Relaxed structures from a DFT study of H on N's site in YAl3N4 (Cm)

They can include metastable forms and reference structures, such as a clean host or a free molecule. Learned potentials proposed many of the starting structures, and made any amorphous part.

A periodic cell (Al27HN35Y9, charge +2), relaxed in r2SCAN:
72
Lattice="0 -9.8123 0 9.1326 0 5.0285 -8.6343 -4.9061 5.0669" pbc="T T T"
N 0.109 -8.193 1.312
N 0.106 -1.617 1.313
N 0.162 -4.905 1.372
H 2.412 -9.821 1.708
Al 1.856 -4.902 2.111
Al 1.713 -8.031 2.161
Al 1.716 -1.768 2.158
Al -1.339 -8.185 2.48
Al -1.335 -4.907 2.465
Al -1.339 -1.632 2.482
N -1.213 -9.813 3.449
N -1.231 -6.546 3.449
N 4.714 -4.911 3.419
N 4.795 -8.156 3.484
N -1.235 -3.27 3.453
N 4.799 -1.669 3.485
Al -5.496 -4.906 3.844
N -4.647 -6.542 3.905
N -4.654 -3.266 3.903
N -4.638 -9.81 3.967
N 1.255 -8.161 3.977
N 1.278 -4.902 3.971
N 1.254 -1.643 3.975
Al -5.535 -11.443 4.449
Al -5.532 -8.177 4.448
Al 0.377 -9.809 4.491
Al 0.373 -6.527 4.485
Al 6.33 -4.905 4.451
Al 0.372 -3.278 4.485
Al 6.363 -8.069 4.567
Al 6.366 -1.744 4.568
Y 3.221 -8.176 5.014
Y 3.222 -4.904 5.036
Y 3.22 -1.633 5.008
Y -8.604 -11.422 5.059
Y -2.706 -9.818 5.062
Y -8.599 -8.2 5.06
Y -2.744 -6.536 5.053
Y -2.753 -3.287 5.055
N -2.568 -11.467 6.398
N 3.365 -9.813 6.361
N -2.566 -8.168 6.398
N 3.377 -6.545 6.386
N -2.431 -4.911 6.366
N 3.376 -3.261 6.383
N -5.825 -11.476 6.537
N 0.099 -9.812 6.503
N 6.053 -8.184 6.517
N -5.824 -8.145 6.538
N 0.119 -6.571 6.49
N 6.033 -4.905 6.485
N 0.121 -3.241 6.49
N 6.053 -1.627 6.519
Al -0.863 -11.439 7.132
Al 5.059 -9.812 7.128
Al -0.862 -8.187 7.133
Al 5.109 -6.57 7.072
Al -0.72 -4.907 7.061
Al 5.107 -3.239 7.071
Al 1.84 -6.607 7.428
Al 1.84 -3.209 7.428
Al -4.027 -11.461 7.522
Al 1.872 -9.816 7.466
Al -4.028 -8.174 7.519
Al -3.273 -4.911 7.942
N 1.886 -4.908 8.358
N 1.997 -11.44 8.459
N 1.999 -8.19 8.457
N -1.391 -11.42 9.014
N -1.387 -8.205 9.015
N -1.541 -4.905 8.963
Y 0.444 -4.904 10.041

A periodic cell (Al27HN35Y9), relaxed in r2SCAN:
72
Lattice="0 -9.8123 0 9.1326 0 5.0285 -8.6343 -4.9061 5.0669" pbc="T T T"
Y 0.055 -6.553 0.046
Y 0.052 -3.267 0.033
N 0.203 -8.221 1.385
N 0.161 -4.902 1.38
N 0.16 -1.61 1.384
Al 1.858 -4.893 2.137
Al 1.811 -1.647 2.211
Al 1.829 -8.14 2.264
Al -1.303 -8.194 2.492
Al -1.351 -4.901 2.465
Al -1.323 -1.621 2.497
Al 4.724 -9.789 2.678
N -1.217 -9.81 3.489
N 4.852 -8.108 3.529
N -1.239 -6.531 3.451
N 4.737 -4.892 3.452
N -1.256 -3.28 3.466
N 4.838 -1.669 3.52
N -4.601 -6.569 3.871
N -4.65 -3.29 3.908
N 1.207 -11.473 4.041
N -4.657 -9.821 3.971
Al -5.567 -4.951 4.032
N 1.278 -4.896 4
N 1.201 -8.131 4.075
Al -5.519 -8.159 4.443
Al -5.53 -11.472 4.457
Al 0.366 -9.806 4.543
Al 6.427 -8.16 4.535
Al 0.35 -6.509 4.516
Al 6.36 -4.898 4.474
Al 0.347 -3.283 4.513
Al 6.417 -1.638 4.535
Y 3.21 -11.405 4.977
Y 3.219 -8.22 4.983
Y -8.446 -4.917 5.03
Y -2.758 -13.094 5.092
Y -2.735 -9.805 5.069
Y -2.735 -6.515 5.082
Y 3.229 -4.901 5.062
H -6.254 -5.165 5.492
N 3.382 -6.596 6.337
N 3.378 -3.209 6.344
N -2.565 -11.439 6.409
N 3.369 -9.813 6.385
N -2.569 -8.167 6.406
N 0.096 -9.806 6.55
N 6.088 -8.196 6.52
N 0.048 -6.549 6.501
N -2.582 -4.898 6.467
N 6.027 -4.903 6.482
N 0.054 -3.246 6.498
N 6.073 -1.624 6.534
N -5.803 -11.464 6.579
N -5.805 -8.132 6.571
Al 5.076 -9.815 7.126
Al 5.107 -6.589 7.065
Al 5.089 -3.233 7.083
Al -0.864 -11.435 7.161
Al -0.869 -8.176 7.16
Al -0.84 -4.898 7.182
Al 1.825 -6.589 7.371
Al 1.828 -3.218 7.384
Al 1.879 -9.81 7.492
Al -4.005 -11.436 7.557
Al -4.01 -8.161 7.552
N 1.918 -4.905 8.178
N 1.987 -11.456 8.473
N 1.993 -8.16 8.465
N -1.358 -11.423 9.043
N -1.367 -8.183 9.041
N -1.335 -4.901 9.066

A periodic cell (Al27HN35Y9, charge -2), relaxed in r2SCAN:
72
Lattice="0 -9.8123 0 9.1326 0 5.0285 -8.6343 -4.9061 5.0669" pbc="T T T"
Y 0.06 -6.537 0.042
N 0.062 -8.163 1.396
N 0.104 -4.893 1.4
N 0.021 -1.645 1.387
Al 1.816 -4.894 2.137
Al 1.75 -1.489 2.119
Al 1.758 -8.316 2.194
Al -1.413 -11.447 2.515
Al -1.397 -8.162 2.515
Al -1.407 -4.895 2.494
N 4.724 -4.891 3.437
N -1.278 -9.804 3.484
N 4.888 -8.111 3.466
N -1.338 -6.514 3.512
N -1.345 -3.28 3.519
N 4.87 -1.657 3.455
N -4.676 -6.569 3.837
N -4.678 -9.807 3.942
N -4.703 -3.258 3.862
N 1.141 -11.471 4.002
N 7.302 -9.802 4.024
N 1.129 -8.128 4.042
N 1.222 -4.894 3.996
Al -5.632 -4.942 4.345
Al -5.544 -11.464 4.444
Al -5.544 -8.145 4.438
Al 0.325 -9.805 4.517
Al 6.433 -8.155 4.531
Al 0.296 -6.519 4.532
Al 6.349 -4.894 4.473
Al 0.299 -3.266 4.522
Al 6.423 -1.631 4.528
Y 3.188 -8.23 4.858
Y 3.177 -1.569 4.858
Y 3.184 -4.9 5.039
Y -2.771 -9.798 5.057
Y -8.581 -8.165 5.092
Y -8.458 -4.905 5.102
Y -2.865 -13.161 5.154
Y -2.857 -6.433 5.153
H -4.557 -4.915 6.001
N 3.328 -9.805 6.311
N 3.364 -6.617 6.262
N 3.363 -3.181 6.266
N -2.564 -11.443 6.386
N -2.568 -8.152 6.385
N 0.147 -13.007 6.515
N 0.074 -9.802 6.533
N 6.031 -8.183 6.509
N 0.14 -6.589 6.519
N -2.25 -4.887 6.493
N 5.995 -4.896 6.472
N 6.015 -1.619 6.519
N -5.828 -11.468 6.556
N -5.829 -8.133 6.558
Al -0.855 -11.441 7.143
Al 5.021 -9.806 7.094
Al -0.859 -8.159 7.141
Al 5.046 -6.575 7.062
Al 5.032 -3.23 7.078
Al -0.61 -4.892 7.222
Al 1.887 -6.596 7.389
Al 1.892 -3.201 7.399
Al -4.022 -11.432 7.526
Al 1.864 -9.806 7.455
Al -4.023 -8.16 7.528
Al -3.715 -4.88 7.641
N 1.892 -4.898 8.199
N 1.99 -8.186 8.449
N 1.987 -11.426 8.459
N -1.356 -11.409 9.035
N -1.369 -8.187 9.031

A periodic cell (Al27HN35Y9, charge -2, atomic moments summing to 0.9 μB), relaxed in r2SCAN:
72
Lattice="0 -9.8123 0 9.1326 0 5.0285 -8.6343 -4.9061 5.0669" pbc="T T T"
N -0.02 -8.129 1.405
N 0.097 -4.904 1.389
N -0.028 -1.676 1.401
Al 1.732 -8.212 2.085
Al 1.804 -4.901 2.138
Al 1.724 -1.594 2.082
Al -1.447 -11.454 2.526
Al -1.443 -8.156 2.525
Al -1.399 -4.898 2.497
N 4.873 -8.146 3.449
N 4.871 -1.645 3.45
N -1.299 -9.805 3.489
N -1.345 -6.514 3.529
N 4.734 -4.897 3.452
N -1.347 -3.285 3.531
N -4.688 -9.798 3.945
N -4.688 -6.549 3.85
N -4.688 -3.241 3.852
N 1.154 -11.47 3.985
N 7.318 -9.804 4.032
N 1.159 -8.138 3.993
N 1.207 -4.897 3.998
Al -5.609 -4.896 4.376
Al -5.56 -11.466 4.452
Al 0.326 -9.804 4.485
Al 6.433 -8.161 4.541
Al -5.56 -8.136 4.454
Al 0.303 -6.531 4.526
Al 6.353 -4.897 4.478
Al 0.301 -3.264 4.524
Al 6.432 -1.634 4.54
Y 3.183 -8.213 4.869
Y 3.179 -1.578 4.866
Y 3.172 -4.895 5.026
Y -8.573 -11.451 5.09
Y -2.781 -9.805 5.07
Y -8.577 -8.167 5.087
Y -8.413 -4.901 5.15
Y -2.868 -13.169 5.153
Y -2.865 -6.438 5.151
H -4.51 -4.896 5.976
N 3.32 -9.802 6.295
N 3.365 -6.602 6.262
N 3.365 -3.187 6.262
N -2.567 -11.456 6.391
N -2.568 -8.152 6.391
N 0.167 -13.013 6.523
N 0.068 -9.803 6.514
N 5.997 -8.179 6.514
N 0.167 -6.593 6.526
N -2.201 -4.898 6.476
N 6.002 -4.895 6.476
N 5.992 -1.614 6.513
N -5.83 -11.419 6.577
N -5.831 -8.192 6.583
Al -0.854 -11.447 7.141
Al 5.002 -9.801 7.102
Al -0.853 -8.159 7.139
Al 5.037 -6.558 7.07
Al 5.035 -3.234 7.073
Al -0.578 -4.895 7.231
Al 1.857 -9.801 7.438
Al 1.91 -6.59 7.418
Al 1.908 -3.199 7.416
Al -4.026 -11.433 7.529
Al -4.025 -8.17 7.532
Al -3.61 -4.894 7.644
N 1.928 -4.894 8.241
N 1.991 -11.408 8.437
N 1.991 -8.193 8.439
N -1.369 -11.419 9.032
N -1.371 -8.187 9.029

A periodic cell (Al27HN35Y9, charge -4), relaxed in r2SCAN:
72
Lattice="0 -9.8123 0 9.1326 0 5.0285 -8.6343 -4.9061 5.0669" pbc="T T T"
Y 0.148 -6.62 0.084
N 0.129 -4.935 1.398
N -0.037 -1.721 1.401
N 0.045 -8.182 1.493
Al 1.771 -1.575 2.002
Al 1.833 -8.315 2.153
Al 1.842 -4.924 2.154
Al -1.37 -4.928 2.51
Al -1.436 -1.674 2.526
Al -1.407 -8.186 2.556
N 4.86 -1.63 3.417
N -1.289 -9.848 3.518
N 4.94 -8.124 3.503
N 4.789 -4.905 3.474
N -1.311 -3.321 3.534
N -1.321 -6.527 3.551
N -4.61 -6.644 3.823
N -4.617 -3.234 3.823
N -4.669 -9.831 3.944
N 1.237 -4.922 4.016
N 1.177 -1.687 3.982
N 1.15 -8.152 4.07
Al -5.511 -11.511 4.444
Al 0.35 -9.836 4.497
Al -5.528 -8.155 4.457
Al 6.493 -8.207 4.538
Al 6.405 -4.922 4.493
Al 0.331 -3.287 4.53
Al 6.445 -1.606 4.491
Al 0.318 -6.549 4.559
Al -5.498 -4.995 4.574
Y 3.212 -8.256 4.848
Y 3.199 -1.601 4.853
Y 3.214 -4.937 5.028
Y -2.781 -9.823 5.087
Y -8.556 -8.19 5.087
Y -2.848 -6.43 5.201
Y -8.313 -4.925 5.175
Y -2.843 -3.373 5.175
H -6.502 -13.528 5.418
N 3.396 -3.219 6.248
N 3.349 -9.834 6.301
N 3.4 -6.645 6.258
N -2.524 -11.456 6.421
N -2.535 -8.18 6.406
N 0.106 -9.831 6.54
N 6.053 -8.219 6.522
N -2.232 -4.89 6.549
N 6.04 -4.925 6.478
N 0.197 -3.229 6.54
N 6.011 -1.63 6.493
N -5.788 -11.413 6.618
N -5.796 -8.239 6.605
N 0.179 -6.601 6.552
Al 5.032 -9.829 7.101
Al -0.823 -8.18 7.148
Al 5.079 -6.611 7.069
Al 5.066 -3.253 7.068
Al -0.809 -11.47 7.168
Al -0.598 -4.91 7.272
Al 1.95 -6.601 7.432
Al 1.961 -3.26 7.437
Al 1.895 -9.839 7.454
Al -3.997 -8.18 7.546
Al -3.918 -4.836 7.472
Al -3.989 -11.455 7.558
N 2.002 -4.937 8.259
N 2.027 -11.452 8.446
N 2.017 -8.224 8.44
N -1.354 -8.193 9.032
N -1.283 -11.435 9.066
N -1.214 -4.918 9.141

A periodic cell (Al27HN35Y9, charge -3, atomic moments summing to 0.4 μB), relaxed in r2SCAN:
72
Lattice="0 -9.8123 0 9.1326 0 5.0285 -8.6343 -4.9061 5.0669" pbc="T T T"
N -0.005 -8.159 1.425
N 0.104 -4.904 1.395
N -0.019 -1.653 1.416
Al 1.775 -8.299 2.079
Al 1.817 -4.901 2.143
Al 1.764 -1.516 2.067
Al -1.439 -11.451 2.536
Al -1.435 -8.159 2.536
Al -1.403 -4.899 2.495
N -1.311 -9.806 3.506
N 4.907 -8.111 3.475
N -1.351 -6.506 3.532
N 4.759 -4.896 3.46
N -1.353 -3.293 3.533
N 4.898 -1.674 3.47
N -4.681 -6.548 3.837
N -4.679 -3.242 3.838
N -4.699 -9.798 3.932
N 1.128 -11.473 3.992
N 7.328 -9.803 4.04
N 1.132 -8.137 4.002
N 1.217 -4.898 4.004
Al -5.557 -11.48 4.437
Al -5.56 -8.121 4.439
Al -5.658 -4.9 4.408
Al 0.318 -9.805 4.495
Al 6.452 -8.161 4.542
Al 0.298 -6.532 4.525
Al 6.38 -4.897 4.485
Al 0.296 -3.265 4.521
Al 6.446 -1.63 4.539
Y 3.175 -8.227 4.826
Y 3.169 -1.564 4.826
Y 3.19 -4.896 5.029
Y -8.535 -11.482 5.115
Y -2.804 -9.803 5.072
Y -8.543 -8.143 5.107
Y -8.411 -4.902 5.133
Y -2.877 -13.168 5.166
Y -2.874 -6.433 5.164
H -4.564 -4.898 5.976
N 3.363 -6.616 6.247
N 3.362 -3.174 6.249
N 3.326 -9.801 6.281
N -2.557 -11.447 6.394
N -2.56 -8.155 6.393
N 0.142 -13.014 6.512
N 0.073 -9.802 6.52
N 6.01 -8.18 6.517
N 0.141 -6.59 6.514
N -2.263 -4.895 6.518
N 6.003 -4.895 6.471
N 6.005 -1.612 6.517
N -5.811 -11.416 6.576
N -5.814 -8.192 6.581
Al -0.845 -11.443 7.147
Al 5.005 -9.801 7.092
Al -0.847 -8.161 7.143
Al 5.035 -6.566 7.065
Al 5.032 -3.226 7.067
Al -0.612 -4.895 7.239
Al 1.865 -9.803 7.43
Al 1.895 -6.587 7.392
Al 1.895 -3.204 7.394
Al -4.011 -11.428 7.54
Al -4.011 -8.173 7.542
Al -3.755 -4.889 7.648
N 1.898 -4.896 8.19
N 1.99 -11.413 8.422
N 1.988 -8.191 8.423
N -1.329 -11.414 9.043
N -1.338 -8.188 9.039

A periodic cell (Al27HN35Y9, charge -1, atomic moments summing to 0.4 μB), relaxed in r2SCAN:
72
Lattice="0 -9.8123 0 9.1326 0 5.0285 -8.6343 -4.9061 5.0669" pbc="T T T"
Y 0.024 -6.518 0.018
Y 0.023 -3.275 0.013
N 0.041 -8.14 1.373
N 0.099 -4.895 1.395
N 0.031 -1.658 1.372
Al 1.805 -4.895 2.133
Al 1.719 -8.225 2.176
Al 1.716 -1.568 2.16
Al -1.411 -11.449 2.506
Al -1.407 -8.158 2.505
Al -1.401 -4.896 2.498
N 4.851 -8.146 3.442
N 4.704 -4.895 3.43
N 4.845 -1.641 3.44
N -1.264 -9.802 3.466
N -1.332 -6.522 3.512
N -1.335 -3.272 3.516
N -4.691 -6.566 3.851
N -4.7 -3.237 3.859
N 1.16 -11.47 4.015
N -4.666 -9.804 3.955
N 7.283 -9.803 4.011
N 1.158 -8.132 4.026
N 1.215 -4.895 3.992
Al -5.565 -4.909 4.294
Al -5.546 -11.447 4.453
Al 0.331 -9.802 4.51
Al -5.544 -8.161 4.451
Al 6.409 -8.153 4.527
Al 0.304 -6.521 4.533
Al 6.326 -4.896 4.465
Al 0.305 -3.27 4.531
Al 6.408 -1.64 4.527
Y 3.193 -8.22 4.898
Y 3.191 -1.579 4.899
Y 3.171 -4.898 5.033
Y -2.859 -13.158 5.142
Y -2.748 -9.802 5.057
Y -2.853 -6.446 5.14
Y -8.485 -4.9 5.11
H -4.511 -4.908 5.963
N 3.326 -9.805 6.328
N 3.365 -6.603 6.279
N 3.364 -3.195 6.282
N -2.572 -11.453 6.385
N -2.574 -8.151 6.385
N 0.168 -13.014 6.532
N 0.07 -9.803 6.529
N 6.017 -8.181 6.505
N 0.163 -6.59 6.532
N -2.207 -4.895 6.455
N 5.996 -4.897 6.478
N 6.013 -1.617 6.51
N -5.845 -11.471 6.56
N -5.845 -8.133 6.559
Al -0.862 -11.447 7.141
Al 5.022 -9.804 7.105
Al -0.864 -8.158 7.14
Al 5.046 -6.567 7.068
Al 5.042 -3.231 7.073
Al -0.592 -4.896 7.21
Al 1.902 -6.597 7.419
Al 1.904 -3.199 7.424
Al -4.034 -11.439 7.519
Al 1.857 -9.804 7.462
Al -4.036 -8.162 7.518
Al -3.597 -4.893 7.642
N 1.928 -4.898 8.269
N 1.987 -11.42 8.47
N 1.989 -8.187 8.467
N -1.393 -11.415 9.025
N -1.396 -8.188 9.024

A periodic cell (Al27HN35Y9, charge +1, atomic moments summing to 0.4 μB), relaxed in r2SCAN:
72
Lattice="0 -9.8123 0 9.1326 0 5.0285 -8.6343 -4.9061 5.0669" pbc="T T T"
N 0.122 -8.195 1.344
N 0.101 -1.621 1.341
N 0.152 -4.902 1.39
Al 1.845 -4.896 2.142
Al 1.722 -8.056 2.222
Al 1.721 -1.728 2.188
Al -1.343 -8.181 2.496
Al -1.36 -4.901 2.473
Al -1.351 -1.629 2.498
N 4.724 -4.902 3.44
N -1.226 -9.809 3.47
N 4.859 -8.134 3.509
N -1.255 -6.533 3.465
N -1.262 -3.272 3.471
N 4.855 -1.67 3.508
N 7.154 -9.81 3.941
N -4.653 -6.545 3.893
N -4.673 -3.287 3.91
N 1.206 -11.472 4.008
N -4.649 -9.816 3.974
N 1.198 -8.132 4.033
N 1.263 -4.898 3.999
Al -5.596 -4.926 4.102
Al -5.527 -8.168 4.448
Al -5.531 -11.461 4.454
Al 0.361 -9.807 4.513
Al 0.342 -6.514 4.517
Al 6.341 -4.904 4.474
Al 0.344 -3.282 4.511
Al 6.402 -8.074 4.598
Al 6.4 -1.735 4.6
Y 3.213 -8.216 4.958
Y -8.556 -4.907 5.025
Y 3.21 -1.603 4.958
Y -2.778 -13.095 5.08
Y -8.582 -11.427 5.084
Y -2.723 -9.812 5.074
Y -8.582 -8.197 5.077
Y -2.769 -6.53 5.075
Y 3.216 -4.907 5.052
H -6.237 -5.024 5.66
N 3.377 -6.599 6.33
N 3.375 -3.216 6.335
N -2.564 -11.456 6.408
N 3.365 -9.816 6.356
N -2.566 -8.167 6.407
N -2.406 -4.907 6.39
N 0.095 -9.81 6.525
N 6.06 -8.182 6.535
N 0.108 -6.577 6.501
N 6.017 -4.904 6.488
N 0.112 -3.228 6.498
N 6.054 -1.634 6.541
N -5.833 -11.471 6.574
N -5.832 -8.136 6.569
Al -0.858 -11.438 7.148
Al 5.056 -9.814 7.132
Al -0.861 -8.183 7.147
Al 5.077 -6.569 7.083
Al -0.688 -4.904 7.1
Al 5.07 -3.248 7.092
Al 1.856 -6.606 7.393
Al 1.857 -3.208 7.4
Al -4.014 -11.451 7.543
Al 1.879 -9.813 7.47
Al -4.015 -8.166 7.541
Al -3.245 -4.902 7.97
N 1.883 -4.907 8.236
N 1.999 -11.443 8.464
N 2.002 -8.181 8.459
N -1.365 -11.412 9.04
N -1.368 -8.207 9.039

A periodic cell (Al27HN35Y9, charge +2), relaxed in r2SCAN:
72
Lattice="0 -9.8123 0 9.1326 0 5.0285 -8.6343 -4.9061 5.0669" pbc="T T T"
Y 0.019 -9.813 0.112
N 0.141 -8.123 1.364
N 0.123 -4.908 1.36
N 0.139 -1.693 1.364
Al 1.839 -8.12 2.09
Al 1.841 -4.905 2.079
Al 1.838 -1.691 2.088
Al 4.394 -9.81 2.493
Al -1.355 -8.163 2.453
Al -1.358 -4.909 2.462
Al -1.357 -1.653 2.455
N 4.741 -8.198 3.338
N 4.739 -1.608 3.342
N -1.188 -9.814 3.4
N 4.717 -4.903 3.398
N -1.278 -6.547 3.503
N -1.278 -3.273 3.503
N -4.613 -9.812 3.936
N 1.314 -8.165 3.958
N -4.595 -6.528 3.985
N 1.274 -4.907 3.951
N -4.595 -3.283 3.986
N 1.31 -1.648 3.956
Al 0.422 -9.813 4.446
Al 6.359 -8.177 4.4
Al 0.4 -6.546 4.45
Al -5.542 -4.906 4.435
Al 6.327 -4.906 4.435
Al 6.357 -1.635 4.401
Al -5.498 -11.435 4.476
Al -5.499 -8.188 4.475
Al 0.398 -3.27 4.451
Y -2.68 -9.81 4.994
Y 3.261 -8.153 5.026
Y 3.216 -4.91 5.027
Y 3.255 -1.668 5.025
Y -2.705 -6.441 5.152
Y -2.707 -3.356 5.153
N -2.561 -11.474 6.338
N 3.36 -9.817 6.339
N -2.562 -8.141 6.336
N 6.037 -8.181 6.445
N 3.392 -6.537 6.39
N 3.392 -3.284 6.39
N 6.037 -1.634 6.448
N -5.812 -11.435 6.509
N 0.105 -9.812 6.49
N -5.811 -8.188 6.509
N 0.106 -6.548 6.486
N -5.849 -4.906 6.484
N 6.047 -4.908 6.483
N 0.106 -3.265 6.485
H -2.736 -4.908 6.559
Al -0.852 -11.428 7.113
Al 5.069 -9.814 7.09
Al -0.853 -8.195 7.113
Al 5.105 -6.539 7.118
Al 5.105 -3.277 7.119
Al -0.376 -4.907 7.317
Al -4.054 -11.424 7.465
Al 1.893 -9.813 7.471
Al -4.053 -8.194 7.464
Al 1.931 -6.589 7.492
Al 1.933 -3.224 7.493
N 1.899 -4.907 8.438
N 2.023 -11.437 8.475
N 2.022 -8.188 8.474
N -1.355 -4.907 8.93
N -1.424 -11.444 8.963
N -1.425 -8.179 8.963
Y 0.5 -11.429 10.073
Y 0.5 -8.2 10.072

A periodic cell (Al27HN35Y9), relaxed in r2SCAN:
72
Lattice="0 -9.8123 0 9.1326 0 5.0285 -8.6343 -4.9061 5.0669" pbc="T T T"
Y 0.007 -9.814 0.028
N 0.082 -8.146 1.342
N 0.082 -1.67 1.339
N 0.118 -4.91 1.373
N 2.626 -9.811 1.46
Al 1.778 -8.157 2.096
Al 1.825 -4.906 2.105
Al 1.777 -1.653 2.092
Al -1.384 -8.168 2.463
Al -1.361 -4.908 2.493
Al -1.384 -1.647 2.463
N -1.22 -9.814 3.428
N 4.706 -8.194 3.371
N 4.692 -4.905 3.422
N 4.709 -1.61 3.367
N -1.285 -6.555 3.483
N -1.282 -3.259 3.48
N -4.624 -9.811 3.965
N 1.264 -8.166 3.965
N -4.609 -6.548 3.993
N 1.25 -4.907 3.981
N -4.605 -3.264 3.993
N 1.265 -1.644 3.961
Al 6.322 -8.186 4.397
Al 6.323 -1.624 4.394
Al -5.502 -11.443 4.501
Al 0.39 -9.812 4.461
Al -5.503 -8.182 4.501
Al 0.356 -6.544 4.486
Al -5.506 -4.906 4.532
Al 6.306 -4.906 4.458
Al 0.359 -3.269 4.483
Y -2.697 -9.809 5.038
Y 3.222 -8.174 5.016
Y 9.12 -6.523 5.023
Y 9.121 -3.294 5.023
Y 3.222 -1.642 5.013
Y 3.197 -4.91 5.058
Y -2.733 -6.422 5.185
Y -2.73 -3.396 5.184
H -1.375 -4.906 5.611
N -2.561 -11.476 6.379
N 3.345 -9.816 6.362
N -2.561 -8.149 6.381
N 3.382 -6.554 6.391
N 3.383 -3.263 6.388
N 0.177 -13.025 6.549
N -5.839 -11.444 6.537
N 0.104 -9.812 6.517
N -5.84 -8.181 6.537
N 6.014 -8.191 6.46
N 6.028 -4.906 6.498
N 6.015 -1.622 6.463
N 0.176 -6.6 6.552
Al -0.849 -11.433 7.137
Al 5.052 -9.813 7.111
Al -0.849 -8.193 7.139
Al 5.085 -6.546 7.141
Al -0.592 -4.906 7.113
Al 5.084 -3.266 7.141
Al -4.182 -4.899 7.395
Al -4.062 -11.443 7.49
Al 1.891 -9.813 7.502
Al -4.062 -8.179 7.492
Al 1.93 -6.57 7.529
Al 1.931 -3.243 7.527
N 2.024 -11.434 8.51
N 2.023 -8.193 8.509
N 2.004 -4.906 8.49
N -1.399 -4.906 8.869
N -1.44 -11.441 8.991
N -1.44 -8.183 8.993

A periodic cell (Al27HN35Y9, charge -2), relaxed in r2SCAN:
72
Lattice="0 -9.8123 0 9.1326 0 5.0285 -8.6343 -4.9061 5.0669" pbc="T T T"
N 0.07 -8.136 1.332
N 0.068 -1.67 1.332
N 0.119 -4.907 1.356
N 2.542 -9.811 1.544
Al 1.742 -8.157 2.122
Al 1.827 -4.907 2.095
Al 1.742 -1.653 2.122
Al -1.408 -8.176 2.435
Al -1.41 -1.637 2.434
Al -1.386 -4.907 2.465
N -1.229 -9.813 3.416
N 4.71 -8.206 3.366
N -1.308 -6.572 3.407
N 4.679 -4.906 3.424
N -1.307 -3.241 3.403
N 4.712 -1.605 3.363
N -4.554 -13.022 3.984
N -4.645 -9.811 3.956
N 1.223 -8.144 3.99
N -4.556 -6.601 3.982
N 1.278 -4.907 3.955
N 1.225 -1.668 3.989
Al 6.322 -8.212 4.428
Al 6.322 -1.602 4.426
Al -5.486 -11.458 4.492
Al 0.369 -9.813 4.469
Al -5.487 -8.166 4.491
Al 0.299 -6.485 4.499
Al 6.289 -4.906 4.468
Al 0.299 -3.329 4.496
Al -5.321 -4.906 4.636
Y -2.715 -9.813 5.022
Y 3.204 -8.17 4.995
Y 3.205 -1.646 4.996
Y -8.519 -4.903 5.08
Y 3.197 -4.908 5.068
H -1.007 -4.905 5.182
Y -2.627 -6.356 5.255
Y -2.624 -3.454 5.253
N 3.319 -9.814 6.347
N -2.57 -11.452 6.386
N -2.569 -8.173 6.385
N 3.379 -6.567 6.381
N 3.378 -3.249 6.382
N -5.849 -11.449 6.545
N 0.092 -9.813 6.538
N -5.849 -8.174 6.545
N 5.987 -8.201 6.462
N 6.001 -4.907 6.483
N 5.981 -1.614 6.462
N 0.153 -13.031 6.591
N 0.155 -6.595 6.588
Al 5.024 -9.812 7.105
Al -0.85 -4.908 7.122
Al -0.868 -11.443 7.153
Al -0.866 -8.183 7.152
Al 5.081 -6.564 7.162
Al 5.08 -3.248 7.163
Al -4.164 -4.905 7.312
Al -4.065 -11.455 7.489
Al 1.882 -9.814 7.505
Al -4.064 -8.17 7.489
Al 1.928 -6.544 7.537
Al 1.926 -3.27 7.536
N 2.028 -11.439 8.509
N 2.026 -8.188 8.51
N 2.133 -4.908 8.514
N -1.458 -11.441 9.012
N -1.456 -8.184 9.012
N -1.361 -4.907 9.053
Y 0.483 -11.431 10.079
Y 0.482 -8.191 10.082

A periodic cell (Al27HN35Y9, charge -1, atomic moments summing to 0.5 μB), relaxed in r2SCAN:
72
Lattice="0 -9.8123 0 9.1326 0 5.0285 -8.6343 -4.9061 5.0669" pbc="T T T"
N 0.092 -8.158 1.336
N 0.092 -1.653 1.334
N 0.12 -4.909 1.371
N 2.648 -9.811 1.501
Al 1.78 -8.166 2.105
Al 1.827 -4.907 2.106
Al 1.781 -1.643 2.103
Al -1.386 -8.18 2.447
Al -1.387 -1.633 2.446
Al -1.371 -4.908 2.485
N -1.224 -9.813 3.425
N 4.712 -8.194 3.382
N -1.289 -6.575 3.439
N 4.685 -4.906 3.433
N -1.285 -3.239 3.435
N 4.714 -1.614 3.38
N -4.585 -13.039 3.983
N -4.637 -9.811 3.962
N 1.249 -8.159 3.975
N -4.586 -6.586 3.983
N 1.254 -4.906 3.973
N 1.25 -1.652 3.971
Al 6.324 -8.195 4.426
Al 6.324 -1.616 4.425
Al -5.5 -11.446 4.495
Al 0.38 -9.812 4.466
Al -5.501 -8.178 4.494
Al 0.328 -6.522 4.493
Al 6.298 -4.906 4.47
Al 0.331 -3.29 4.49
Al -5.412 -4.906 4.563
Y -2.707 -9.812 5.035
Y 3.212 -8.173 5.012
Y 9.121 -6.527 5.027
Y 9.121 -3.287 5.029
Y 3.212 -1.644 5.01
Y -8.577 -4.905 5.064
Y 3.192 -4.909 5.064
Y -2.686 -6.399 5.195
Y -2.682 -3.409 5.19
H -1.198 -4.908 5.307
N -2.572 -11.459 6.391
N 3.332 -9.815 6.361
N -2.571 -8.166 6.391
N 3.374 -6.562 6.388
N 3.374 -3.256 6.387
N -5.843 -11.446 6.543
N 0.094 -9.812 6.527
N -5.843 -8.178 6.542
N 6.002 -8.195 6.465
N 6.012 -4.907 6.498
N 6.001 -1.618 6.467
N 0.146 -13.036 6.568
N 0.146 -6.588 6.568
Al -0.867 -11.44 7.149
Al 5.039 -9.813 7.112
Al -0.866 -8.185 7.149
Al -0.799 -4.906 7.088
Al 5.078 -6.559 7.151
Al 5.078 -3.255 7.15
Al -4.11 -4.902 7.387
Al -4.062 -11.446 7.498
Al 1.879 -9.814 7.503
Al -4.061 -8.177 7.497
Al 1.916 -6.554 7.53
Al 1.916 -3.261 7.529
N 2.016 -11.438 8.509
N 2.015 -8.19 8.509
N 2.082 -4.907 8.502
N -1.445 -11.44 9.011
N -1.445 -8.184 9.012
N -1.39 -4.906 8.978
